Relaxed point defects in TiSi17N24 (Pm)

Each is one defect in a periodic cell, named by the atoms that it adds and removes. Nearby atoms may have rearranged, and its site needn't be the most stable one. Unless it was free, the lattice is the bulk crystal's, which may come from another functional.

Si in place of one N atom (N71Si52Ti3, charge +3), loosely relaxed in r2SCAN:
126
Lattice="0 -8.7553 0 -6.6109 0 -11.4376 6.6739 0 -11.474" pbc="T T T"
N -0.145 -8.729 -20.435
Si -1.123 -7.283 -20.45
N -0.152 -5.836 -20.393
Si -1.135 -4.374 -20.422
Si -1.12 -1.434 -20.444
N -0.153 -2.902 -20.333
Ti 2.101 -0.915 -18.017
Ti 1.169 -6.185 -17.744
N 0.018 -4.706 -17.634
Ti 0.953 -3.114 -17.645
Si -2.487 -7.309 -17.465
Si -1.675 -4.47 -17.482
Si -1.631 -1.462 -17.477
N 0.132 -1.316 -17.387
N -2.002 -2.957 -16.665
N -2.177 -5.879 -16.621
N -2.155 -0.014 -16.647
Si 0.428 -8.512 -16.524
N 2.313 -5.879 -16.259
N 2.263 -2.901 -16.251
N 2.257 -0.042 -16.178
Si 2.778 -4.395 -15.468
Si 2.827 -7.3 -15.413
Si 2.797 -1.504 -15.342
Si -2.731 -5.835 -14.968
Si -2.685 -2.931 -15.049
Si -2.731 -0.016 -14.975
N -2.151 -1.471 -14.26
N -2.188 -7.306 -14.225
N -2.164 -4.378 -14.243
N 2.062 -7.299 -13.872
N 2.038 -4.378 -13.904
N 2.037 -1.471 -13.832
Si 5.183 -7.279 -13.664
Si 5.169 -4.355 -13.687
Si 5.192 -1.442 -13.654
Si 1.579 -5.832 -13.067
Si 1.579 -8.75 -13.037
Si 1.573 -2.938 -13.036
N -0.157 -8.751 -12.892
Si -1.112 -7.291 -12.853
N -0.159 -5.833 -12.896
N 4.715 -5.816 -12.851
N -0.16 -2.92 -12.889
Si -1.111 -1.46 -12.856
N 4.722 -8.737 -12.836
Si -1.119 -4.372 -12.846
N 4.712 -2.901 -12.846
N -4.37 -8.717 -12.496
N -4.377 -5.781 -12.496
N -4.383 -2.883 -12.496
Si -3.886 -7.244 -11.705
Si -3.894 -4.329 -11.675
Si -3.892 -1.426 -11.695
N 2.285 -8.743 -11.464
N -2.169 -7.26 -11.476
N 2.285 -5.806 -11.484
N -2.174 -4.344 -11.462
N 2.288 -2.927 -11.462
N -2.172 -1.435 -11.478
Si 4.003 -8.741 -11.255
Si 4.005 -5.814 -11.264
Si 4.008 -2.908 -11.255
N 4.492 -7.276 -10.432
N 4.529 -4.362 -10.438
N 4.515 -1.447 -10.437
N -4.715 -7.219 -10.178
Si 1.192 -5.794 -10.157
Si 1.187 -8.739 -10.143
N 0.276 -7.258 -10.147
N -4.677 -4.31 -10.098
N 0.251 -4.34 -10.114
Si 1.212 -2.898 -10.119
N 0.268 -1.45 -10.14
N -4.697 -1.415 -10.139
Si -1.431 -7.233 -9.925
Si -1.464 -4.336 -9.889
Si -1.438 -1.436 -9.922
Si -5.119 -8.679 -9.362
Si -5.101 -5.783 -9.28
Si -5.109 -2.856 -9.258
N -1.762 -8.713 -9.082
N -1.886 -5.798 -9.048
N -1.899 -2.865 -9.034
N 2.135 -8.752 -8.685
N 2.126 -5.795 -8.69
N 2.177 -2.891 -8.675
Si 2.627 -7.27 -8.018
N -4.194 -8.562 -7.893
Si 2.644 -4.346 -7.877
Si 2.671 -1.445 -7.875
N 4.339 -7.289 -7.697
N -4.336 -5.771 -7.728
N 4.358 -4.393 -7.66
N -4.374 -2.739 -7.656
N 4.404 -1.431 -7.654
Si -2.471 -8.609 -7.566
Si -2.625 -5.766 -7.481
Si -2.634 -2.871 -7.48
N -2.111 -7.21 -6.649
N -2.173 -4.312 -6.64
N -2.293 -1.347 -6.601
N 1.977 -4.345 -6.269
N 1.993 -1.438 -6.272
N 2.209 -7.278 -6.22
Si 1.548 -5.767 -5.386
Si 1.524 -2.887 -5.43
Si 1.539 -0.018 -5.401
N -0.187 -8.706 -5.306
N -0.173 -5.797 -5.272
N -0.216 -2.858 -5.287
Si -1.13 -7.24 -5.213
Si -1.149 -4.333 -5.227
Si -1.159 -1.403 -5.193
N 2.176 -8.738 -3.806
N -2.14 -7.302 -3.81
N 2.175 -5.825 -3.792
N -2.173 -4.367 -3.826
N 2.204 -2.903 -3.837
N -2.165 -1.441 -3.789
Si 1.157 -8.724 -2.406
N 0.224 -7.267 -2.369
Si 1.148 -5.8 -2.404
N 0.217 -4.341 -2.401
Si 1.177 -2.891 -2.435
N 0.231 -1.433 -2.39

Si in place of one N atom (N71Si52Ti3, charge +5), loosely relaxed in r2SCAN:
126
Lattice="0 -8.7553 0 -6.6109 0 -11.4376 6.6739 0 -11.474" pbc="T T T"
Si -1.123 -7.281 -20.458
Si -1.125 -1.431 -20.453
N -0.149 -8.727 -20.429
N -0.149 -5.837 -20.371
Si -1.142 -4.376 -20.426
N -0.153 -2.902 -20.306
Ti 2.282 -1.019 -17.994
Ti 1.167 -6.168 -17.763
Ti 0.921 -3.151 -17.674
N 0.012 -4.707 -17.641
Si -2.465 -7.285 -17.461
Si -1.698 -4.466 -17.487
Si -1.618 -1.484 -17.521
N 0.173 -1.288 -17.544
Si 0.29 -8.509 -16.714
N -1.942 -2.944 -16.656
N -1.899 -8.726 -16.592
N -2.153 -5.868 -16.603
N 2.273 -5.869 -16.273
N 2.222 -2.889 -16.272
N 2.083 -0.031 -16.173
Si 2.765 -4.388 -15.464
Si 2.786 -7.29 -15.416
Si 2.746 -1.501 -15.32
N 4.462 -1.426 -15.274
Si -2.672 -2.923 -15.034
Si -2.728 -5.823 -14.949
Si -2.698 -0.007 -14.936
N -2.134 -1.469 -14.251
N -2.168 -7.291 -14.217
N -2.158 -4.367 -14.234
N 2.032 -7.294 -13.88
N 2.029 -4.368 -13.908
N 2.017 -1.467 -13.816
Si 5.173 -7.281 -13.673
Si 5.164 -4.354 -13.69
Si 5.182 -1.438 -13.658
Si 1.575 -5.823 -13.059
Si 1.575 -8.741 -13.019
Si 1.567 -2.939 -13.017
N -0.16 -8.744 -12.905
N -0.158 -5.823 -12.881
N 4.709 -5.818 -12.863
N -0.161 -2.917 -12.871
N 4.706 -2.898 -12.856
N 4.713 -8.736 -12.844
Si -1.106 -7.278 -12.835
Si -1.118 -4.367 -12.832
Si -1.103 -1.46 -12.841
N -4.382 -8.718 -12.496
N -4.398 -5.786 -12.481
N -4.402 -2.88 -12.487
Si -3.891 -7.248 -11.701
Si -3.901 -4.33 -11.675
Si -3.896 -1.426 -11.695
N 2.286 -8.738 -11.456
N -2.176 -7.258 -11.474
N 2.286 -5.804 -11.483
N -2.183 -4.343 -11.456
N 2.29 -2.927 -11.453
N -2.178 -1.432 -11.478
Si 4.005 -8.739 -11.258
Si 4.007 -5.813 -11.27
Si 4.01 -2.908 -11.26
N 4.494 -7.274 -10.434
N 4.539 -4.362 -10.445
N 4.522 -1.447 -10.445
Si 1.192 -5.795 -10.154
Si 1.185 -8.738 -10.138
N 0.272 -7.26 -10.148
N -4.695 -7.231 -10.149
N -4.678 -4.313 -10.085
N 0.249 -4.342 -10.11
Si 1.209 -2.9 -10.116
N -4.686 -1.414 -10.118
N 0.264 -1.449 -10.137
Si -1.431 -7.226 -9.934
Si -1.461 -4.343 -9.894
Si -1.439 -1.436 -9.933
Si -5.134 -8.685 -9.356
Si -5.107 -5.788 -9.283
Si -5.123 -2.858 -9.274
N -1.783 -8.711 -9.094
N -1.887 -5.799 -9.044
N -1.901 -2.865 -9.038
N 2.127 -8.752 -8.676
N 2.123 -5.803 -8.681
N 2.163 -2.894 -8.664
Si 2.637 -7.276 -8.016
Si 2.633 -4.351 -7.876
Si 2.656 -1.446 -7.879
N -4.223 -8.606 -7.826
N 4.353 -7.293 -7.69
N -4.335 -5.784 -7.722
N 4.353 -4.392 -7.661
N 4.39 -1.423 -7.664
Si -2.436 -8.589 -7.577
N -4.386 -2.746 -7.639
Si -2.615 -5.768 -7.483
Si -2.602 -2.899 -7.494
N -2.123 -7.213 -6.637
N -2.178 -4.318 -6.633
N -2.299 -1.345 -6.598
N 1.999 -4.35 -6.252
N 2.254 -7.295 -6.199
N 2.038 -1.438 -6.249
Si 1.56 -5.77 -5.37
Si 1.538 -2.891 -5.42
Si 1.55 -0.022 -5.397
N -0.182 -8.711 -5.305
N -0.168 -5.805 -5.277
N -0.211 -2.858 -5.29
Si -1.13 -7.243 -5.199
Si -1.141 -4.338 -5.219
Si -1.147 -1.408 -5.158
N 2.221 -8.739 -3.819
N -2.178 -7.314 -3.824
N 2.183 -5.825 -3.78
N -2.187 -4.363 -3.836
N 2.221 -2.902 -3.833
Si 1.163 -8.724 -2.423
N 0.216 -7.273 -2.407
Si 1.14 -5.801 -2.403
N 0.21 -4.34 -2.419
Si 1.174 -2.893 -2.44
N 0.223 -1.43 -2.433

Si in place of one N atom (N71Si52Ti3, charge -1), loosely relaxed in r2SCAN:
126
Lattice="0 -8.7553 0 -6.6109 0 -11.4376 6.6739 0 -11.474" pbc="T T T"
Si -1.122 -7.296 -20.45
N -0.155 -8.753 -20.446
N -0.155 -5.84 -20.445
Si -1.127 -4.379 -20.433
N -0.155 -2.919 -20.449
Si -1.126 -1.459 -20.433
Ti 1.144 -2.93 -17.689
Ti 1.262 -5.806 -17.614
N 0.01 -4.393 -17.584
N 0.014 -1.467 -17.594
Ti 1.276 -0.058 -17.614
Si -1.715 -7.293 -17.469
Si -1.687 -4.381 -17.475
Si -1.682 -1.457 -17.477
N -2.317 -5.802 -16.714
N -2.157 -2.919 -16.669
N -2.311 -0.035 -16.714
Si 0.125 -7.318 -16.227
N 2.53 -5.797 -16.213
N 2.358 -2.918 -16.19
N 2.535 -0.04 -16.209
Si 2.87 -7.295 -15.436
Si 2.858 -4.352 -15.403
Si 2.86 -1.485 -15.4
Si -2.76 -0.01 -15.05
Si -2.76 -5.827 -15.049
Si -2.724 -2.918 -15.049
N -2.208 -7.296 -14.263
N -2.178 -4.38 -14.263
N -2.178 -1.457 -14.262
N 2.077 -7.296 -13.875
N 2.057 -4.376 -13.86
N 2.057 -1.461 -13.859
Si 5.192 -7.296 -13.64
Si 5.197 -4.371 -13.637
Si 5.198 -1.465 -13.636
Si 1.58 -8.753 -13.061
Si 1.58 -5.839 -13.061
Si 1.574 -2.919 -13.051
N -0.165 -8.752 -12.905
Si -1.133 -7.296 -12.876
N -0.165 -5.84 -12.906
Si -1.127 -4.38 -12.871
N -0.168 -2.918 -12.909
Si -1.127 -1.457 -12.871
N 4.721 -5.833 -12.815
N 4.722 -2.918 -12.803
N 4.721 -0.003 -12.815
N -4.355 -5.833 -12.486
N -4.351 -2.918 -12.489
N -4.355 -0.002 -12.486
Si -3.886 -7.295 -11.676
Si -3.883 -4.377 -11.671
Si -3.883 -1.459 -11.672
N 2.267 -8.752 -11.466
N -2.162 -7.296 -11.474
N 2.266 -5.839 -11.466
N -2.159 -4.378 -11.47
N 2.266 -2.919 -11.46
N -2.159 -1.459 -11.47
Si 3.987 -5.835 -11.243
Si 3.987 -2.918 -11.234
Si 3.988 -0.001 -11.243
N 4.486 -7.296 -10.435
N 4.485 -4.38 -10.426
N 4.485 -1.457 -10.427
Si 1.201 -8.754 -10.107
N -4.693 -7.295 -10.146
N 0.262 -7.295 -10.108
Si 1.2 -5.837 -10.107
N -4.679 -4.376 -10.13
N 0.261 -4.377 -10.107
Si 1.2 -2.918 -10.104
N -4.679 -1.46 -10.131
N 0.261 -1.459 -10.107
Si -1.457 -7.295 -9.888
Si -1.458 -4.377 -9.884
Si -1.458 -1.459 -9.885
Si -5.085 -8.75 -9.264
Si -5.084 -5.841 -9.262
Si -5.089 -2.918 -9.264
N -1.87 -5.836 -9.046
N -1.884 -2.918 -9.044
N -1.868 0 -9.046
N 2.169 -5.836 -8.673
N 2.164 -2.918 -8.673
N 2.169 0 -8.673
Si 2.654 -7.296 -7.866
Si 2.653 -4.375 -7.867
Si 2.653 -1.461 -7.867
N -4.303 -8.726 -7.763
N -4.305 -5.86 -7.76
N 4.384 -7.295 -7.681
N 4.369 -4.37 -7.674
N -4.326 -2.916 -7.734
N 4.369 -1.466 -7.674
Si -2.622 -8.751 -7.467
Si -2.624 -5.839 -7.465
Si -2.628 -2.918 -7.459
N -2.119 -7.295 -6.637
N -2.131 -4.374 -6.635
N -2.131 -1.46 -6.636
N 1.933 -7.296 -6.282
N 1.933 -4.371 -6.284
N 1.933 -1.465 -6.284
Si 1.525 -5.832 -5.421
Si 1.514 -2.918 -5.426
Si 1.524 -0.004 -5.422
Si -1.131 -7.295 -5.202
N -0.199 -5.832 -5.225
Si -1.141 -4.376 -5.198
N -0.2 -2.918 -5.225
Si -1.142 -1.46 -5.198
N -0.199 -0.003 -5.224
N -2.093 -7.294 -3.763
N 2.14 -5.837 -3.796
N -2.105 -4.347 -3.756
N 2.17 -2.919 -3.812
N -2.104 -1.492 -3.755
N 2.141 0 -3.797
Si 1.162 -5.837 -2.388
Si 1.178 -2.918 -2.402
Si 1.163 0.001 -2.388
N 0.236 -7.296 -2.299
N 0.24 -4.373 -2.311
N 0.241 -1.463 -2.31

Si in place of one N atom (N71Si52Ti3, charge -3), loosely relaxed in r2SCAN:
126
Lattice="0 -8.7553 0 -6.6109 0 -11.4376 6.6739 0 -11.474" pbc="T T T"
N -0.157 -5.833 -20.471
N -0.159 -2.919 -20.483
N -0.153 -0.004 -20.491
Si -1.107 -7.297 -20.435
Si -1.124 -4.377 -20.431
Si -1.124 -1.457 -20.433
Ti 1.124 -2.928 -17.705
N -0.021 -1.467 -17.717
Ti 1.247 -8.749 -17.628
Ti 1.055 -6.095 -17.585
N 0.004 -4.429 -17.609
Si -1.664 -4.366 -17.477
Si -1.674 -1.428 -17.5
Si -1.543 -7.241 -17.436
N -2.261 -8.74 -16.719
N -2.325 -5.783 -16.722
N -2.165 -2.892 -16.68
N 2.522 -5.82 -16.269
N 2.357 -2.922 -16.191
N 2.619 -0.034 -16.245
Si 0.133 -7.522 -15.817
Si 2.863 -7.289 -15.483
Si 2.831 -4.386 -15.458
Si 2.856 -1.478 -15.437
Si -2.734 -8.739 -15.063
Si -2.754 -5.819 -15.061
Si -2.714 -2.902 -15.06
N -2.18 -4.366 -14.262
N -2.181 -1.442 -14.257
N -2.314 -7.278 -14.196
N 2.089 -7.298 -13.878
N 2.053 -4.383 -13.877
N 2.058 -1.458 -13.87
Si 5.184 -4.373 -13.65
Si 5.193 -7.294 -13.648
Si 5.198 -1.465 -13.641
Si 1.572 -8.754 -13.076
Si 1.575 -5.839 -13.077
Si 1.576 -2.92 -13.075
Si -1.139 -7.292 -12.89
N -0.17 -5.832 -12.877
Si -1.131 -4.376 -12.869
N -0.169 -2.914 -12.908
Si -1.13 -1.45 -12.864
N -0.17 -8.754 -12.835
N 4.729 -5.833 -12.809
N 4.726 -2.919 -12.802
N 4.732 -0.002 -12.811
N -4.37 -5.826 -12.479
N -4.356 -2.92 -12.49
N -4.363 -0.001 -12.479
Si -3.886 -7.29 -11.671
Si -3.891 -4.376 -11.662
Si -3.89 -1.459 -11.669
N 2.266 -8.75 -11.473
N -2.162 -7.29 -11.468
N 2.265 -5.838 -11.473
N -2.164 -4.374 -11.468
N 2.261 -2.921 -11.473
N -2.165 -1.463 -11.468
Si 3.987 -8.754 -11.242
Si 3.986 -5.838 -11.24
Si 3.983 -2.919 -11.237
N 4.477 -7.296 -10.425
N 4.472 -4.379 -10.425
N 4.473 -1.46 -10.43
Si 1.2 -8.745 -10.113
N -4.686 -7.289 -10.141
N 0.264 -7.286 -10.103
Si 1.205 -5.834 -10.108
N -4.677 -4.378 -10.127
N 0.259 -4.377 -10.107
Si 1.196 -2.917 -10.116
N -4.685 -1.461 -10.141
N 0.265 -1.457 -10.11
Si -1.459 -7.288 -9.882
Si -1.465 -4.38 -9.877
Si -1.457 -1.456 -9.883
Si -5.07 -8.748 -9.252
Si -5.084 -2.917 -9.262
Si -5.07 -5.841 -9.223
N -1.841 -8.754 -9.044
N -1.877 -5.833 -9.036
N -1.875 -2.916 -9.044
N 2.167 -8.739 -8.675
N 2.177 -5.834 -8.673
N 2.15 -2.913 -8.68
Si 2.692 -7.289 -7.851
Si 2.655 -4.368 -7.872
Si 2.642 -1.452 -7.878
N -4.315 -2.917 -7.754
N -4.264 -0.008 -7.785
N 4.416 -7.285 -7.655
N -4.323 -5.839 -7.721
N 4.362 -4.354 -7.68
N 4.343 -1.454 -7.694
Si -2.636 -2.917 -7.458
Si -2.617 0 -7.464
Si -2.665 -5.837 -7.444
N -2.098 -7.295 -6.643
N -2.118 -4.369 -6.638
N -2.099 -1.467 -6.643
N 1.93 -7.29 -6.286
N 1.925 -4.362 -6.293
N 1.93 -1.457 -6.289
Si 1.527 -8.751 -5.424
Si 1.533 -5.826 -5.424
Si 1.517 -2.913 -5.426
Si -1.133 -7.29 -5.2
N -0.191 -5.828 -5.224
Si -1.145 -4.377 -5.198
N -0.194 -2.919 -5.213
Si -1.14 -1.46 -5.193
N -0.194 -0.001 -5.216
N -2.084 -7.279 -3.759
N 2.138 -5.82 -3.798
N -2.119 -4.356 -3.763
N 2.174 -2.913 -3.812
N -2.096 -1.506 -3.75
N 2.154 -0.005 -3.806
Si 1.175 -8.753 -2.395
Si 1.163 -5.832 -2.39
Si 1.177 -2.918 -2.406
N 0.243 -7.296 -2.303
N 0.234 -4.37 -2.319
N 0.246 -1.46 -2.313

Si in place of one N atom (N71Si52Ti3, charge +2, atomic moments summing to 0.9 μB), loosely relaxed in r2SCAN:
126
Lattice="0 -8.7553 0 -6.6109 0 -11.4376 6.6739 0 -11.474" pbc="T T T"
N -0.151 -8.732 -20.452
Si -1.116 -7.285 -20.456
N -0.155 -5.836 -20.419
Si -1.132 -4.375 -20.425
Si -1.117 -1.434 -20.443
N -0.15 -2.905 -20.344
Ti 2.153 -1.053 -17.923
Ti 1.18 -6.166 -17.732
Ti 0.924 -3.081 -17.69
N 0 -4.735 -17.649
Si -2.475 -7.299 -17.469
Si -1.669 -4.467 -17.489
Si -1.62 -1.443 -17.475
N 0.117 -1.258 -17.403
N -2.003 -2.947 -16.673
N -2.181 -0.005 -16.651
N -2.21 -5.862 -16.624
Si 0.427 -8.469 -16.526
N 2.282 -2.862 -16.264
N 2.33 -5.852 -16.24
N 2.255 -0.01 -16.15
Si 2.777 -4.359 -15.481
Si 2.827 -7.274 -15.407
Si 2.798 -1.474 -15.335
Si -2.679 -2.922 -15.059
Si -2.738 -5.827 -14.971
Si -2.729 -0.008 -14.98
N -2.151 -1.463 -14.262
N -2.189 -7.296 -14.228
N -2.163 -4.37 -14.249
N 2.071 -7.282 -13.857
N 2.04 -4.356 -13.904
N 2.043 -1.457 -13.82
Si 5.182 -7.278 -13.664
Si 5.168 -4.352 -13.689
Si 5.194 -1.439 -13.655
Si 1.583 -5.814 -13.071
Si 1.578 -8.735 -13.037
Si 1.573 -2.923 -13.034
N -0.158 -8.742 -12.886
Si -1.113 -7.283 -12.856
N -0.157 -5.824 -12.9
N 4.716 -5.814 -12.85
Si -1.119 -4.365 -12.851
N -0.162 -2.91 -12.891
Si -1.112 -1.451 -12.858
N 4.724 -8.737 -12.832
N 4.713 -2.898 -12.844
N -4.367 -8.725 -12.498
N -4.374 -5.794 -12.496
N -4.376 -2.889 -12.501
Si -3.888 -7.257 -11.695
Si -3.895 -4.339 -11.679
Si -3.896 -1.433 -11.689
N 2.283 -8.738 -11.461
N -2.168 -7.261 -11.478
N 2.282 -5.797 -11.484
N -2.173 -4.347 -11.468
N 2.285 -2.92 -11.459
N -2.173 -1.435 -11.48
Si 4.001 -8.739 -11.252
Si 4.002 -5.811 -11.264
Si 4.004 -2.905 -11.254
N 4.483 -7.273 -10.432
N 4.522 -4.36 -10.439
N 4.509 -1.447 -10.435
N -4.706 -7.241 -10.169
Si 1.189 -5.794 -10.158
Si 1.185 -8.74 -10.142
N 0.274 -7.261 -10.148
N -4.684 -4.327 -10.118
N 0.252 -4.34 -10.122
Si 1.209 -2.896 -10.117
N -4.701 -1.428 -10.142
N 0.265 -1.448 -10.14
Si -1.436 -7.24 -9.921
Si -1.462 -4.342 -9.895
Si -1.444 -1.434 -9.919
Si -5.105 -8.698 -9.321
Si -5.095 -5.798 -9.28
Si -5.097 -2.874 -9.263
N -1.778 -8.714 -9.079
N -1.875 -5.801 -9.052
N -1.887 -2.873 -9.046
N 2.132 -8.752 -8.683
N 2.119 -5.798 -8.689
N 2.169 -2.891 -8.672
Si 2.627 -7.271 -8.014
N -4.222 -8.629 -7.855
Si 2.641 -4.348 -7.877
Si 2.673 -1.445 -7.871
N 4.338 -7.285 -7.704
N -4.325 -5.787 -7.749
N 4.352 -4.392 -7.668
N -4.35 -2.8 -7.688
N 4.402 -1.431 -7.654
Si -2.522 -8.626 -7.563
Si -2.63 -5.78 -7.486
Si -2.624 -2.893 -7.491
N -2.113 -7.224 -6.652
N -2.153 -4.328 -6.647
N -2.255 -1.374 -6.616
N 1.97 -4.348 -6.27
N 1.986 -1.439 -6.272
N 2.203 -7.278 -6.221
Si 1.545 -5.772 -5.385
Si 1.523 -2.889 -5.429
Si 1.538 -0.017 -5.4
N -0.186 -8.711 -5.298
N -0.175 -5.806 -5.268
N -0.211 -2.866 -5.274
Si -1.137 -7.249 -5.218
Si -1.148 -4.34 -5.226
Si -1.159 -1.411 -5.198
N 2.175 -8.736 -3.804
N -2.137 -7.297 -3.805
N 2.167 -5.823 -3.787
N -2.168 -4.354 -3.823
N 2.207 -2.902 -3.837
N -2.16 -1.429 -3.784
Si 1.159 -8.727 -2.403
N 0.224 -7.271 -2.359
Si 1.146 -5.805 -2.398
N 0.218 -4.344 -2.392
Si 1.181 -2.895 -2.435
N 0.235 -1.437 -2.383

Si in place of one N atom (N71Si52Ti3, charge +4, atomic moments summing to 0.7 μB), loosely relaxed in r2SCAN:
126
Lattice="0 -8.7553 0 -6.6109 0 -11.4376 6.6739 0 -11.474" pbc="T T T"
Si -1.122 -7.282 -20.453
N -0.146 -8.728 -20.429
N -0.149 -5.837 -20.378
Si -1.137 -4.374 -20.422
Si -1.122 -1.432 -20.446
N -0.149 -2.901 -20.313
Ti 2.174 -0.968 -18.007
Ti 1.173 -6.178 -17.761
Ti 0.942 -3.135 -17.669
N 0.02 -4.709 -17.638
Si -2.484 -7.298 -17.462
Si -1.685 -4.468 -17.484
Si -1.633 -1.468 -17.494
N 0.146 -1.305 -17.448
N -1.973 -2.951 -16.66
N -2.045 -8.746 -16.618
Si 0.384 -8.522 -16.604
N -2.164 -5.873 -16.613
N 2.292 -5.877 -16.27
N 2.24 -2.898 -16.265
N 2.183 -0.037 -16.166
Si 2.77 -4.393 -15.468
Si 2.814 -7.294 -15.412
Si 2.778 -1.505 -15.333
Si -2.729 -5.829 -14.96
Si -2.68 -2.927 -15.042
Si -2.72 -0.012 -14.959
N -2.144 -1.47 -14.257
N -2.177 -7.299 -14.223
N -2.161 -4.373 -14.239
N 2.042 -7.297 -13.879
N 2.031 -4.373 -13.908
N 2.027 -1.471 -13.828
Si 5.179 -7.28 -13.667
Si 5.165 -4.355 -13.689
Si 5.187 -1.44 -13.657
Si 1.576 -5.827 -13.063
Si 1.577 -8.748 -13.029
Si 1.569 -2.939 -13.027
N -0.159 -8.748 -12.905
N -0.159 -5.828 -12.889
N 4.711 -5.817 -12.857
N -0.161 -2.918 -12.881
N 4.708 -2.899 -12.851
N 4.716 -8.736 -12.84
Si -1.111 -7.285 -12.845
Si -1.12 -4.37 -12.839
Si -1.109 -1.46 -12.85
N -4.376 -8.718 -12.496
N -4.387 -5.783 -12.49
N -4.392 -2.881 -12.492
Si -3.888 -7.246 -11.704
Si -3.897 -4.33 -11.677
Si -3.894 -1.426 -11.695
N 2.286 -8.741 -11.462
N -2.172 -7.26 -11.475
N 2.286 -5.806 -11.485
N -2.179 -4.343 -11.459
N 2.29 -2.927 -11.459
N -2.175 -1.433 -11.478
Si 4.005 -8.74 -11.256
Si 4.006 -5.813 -11.267
Si 4.01 -2.907 -11.257
N 4.494 -7.275 -10.432
N 4.536 -4.362 -10.44
N 4.521 -1.447 -10.439
N -4.705 -7.224 -10.165
Si 1.192 -5.794 -10.157
Si 1.186 -8.739 -10.142
N 0.274 -7.259 -10.149
N -4.679 -4.312 -10.094
N 0.25 -4.341 -10.114
Si 1.211 -2.898 -10.118
N -4.691 -1.414 -10.128
N 0.266 -1.449 -10.14
Si -1.431 -7.231 -9.928
Si -1.462 -4.338 -9.891
Si -1.439 -1.435 -9.926
Si -5.125 -8.681 -9.358
Si -5.103 -5.786 -9.284
Si -5.111 -2.858 -9.266
N -1.773 -8.712 -9.085
N -1.886 -5.798 -9.047
N -1.898 -2.865 -9.036
N 2.132 -8.751 -8.682
N 2.126 -5.798 -8.688
N 2.171 -2.892 -8.67
Si 2.633 -7.272 -8.02
N -4.21 -8.573 -7.86
Si 2.639 -4.348 -7.876
Si 2.663 -1.444 -7.876
N 4.346 -7.291 -7.693
N -4.334 -5.772 -7.724
N 4.357 -4.393 -7.66
N -4.374 -2.754 -7.652
N 4.397 -1.427 -7.658
Si -2.459 -8.6 -7.568
Si -2.615 -5.766 -7.482
Si -2.618 -2.882 -7.486
N -2.117 -7.21 -6.642
N -2.174 -4.314 -6.637
N -2.299 -1.348 -6.6
N 1.987 -4.347 -6.261
N 2.014 -1.436 -6.26
N 2.232 -7.285 -6.209
Si 1.553 -5.768 -5.378
Si 1.53 -2.888 -5.425
Si 1.541 -0.019 -5.398
N -0.186 -8.709 -5.307
N -0.17 -5.8 -5.273
N -0.214 -2.856 -5.288
Si -1.128 -7.241 -5.209
Si -1.145 -4.334 -5.224
Si -1.158 -1.405 -5.182
N 2.193 -8.738 -3.811
N -2.155 -7.306 -3.817
N 2.179 -5.825 -3.786
N -2.182 -4.365 -3.832
N 2.211 -2.902 -3.835
N -2.186 -1.435 -3.794
Si 1.158 -8.724 -2.413
N 0.22 -7.269 -2.385
Si 1.144 -5.8 -2.404
N 0.212 -4.341 -2.41
Si 1.174 -2.892 -2.437
N 0.227 -1.431 -2.409
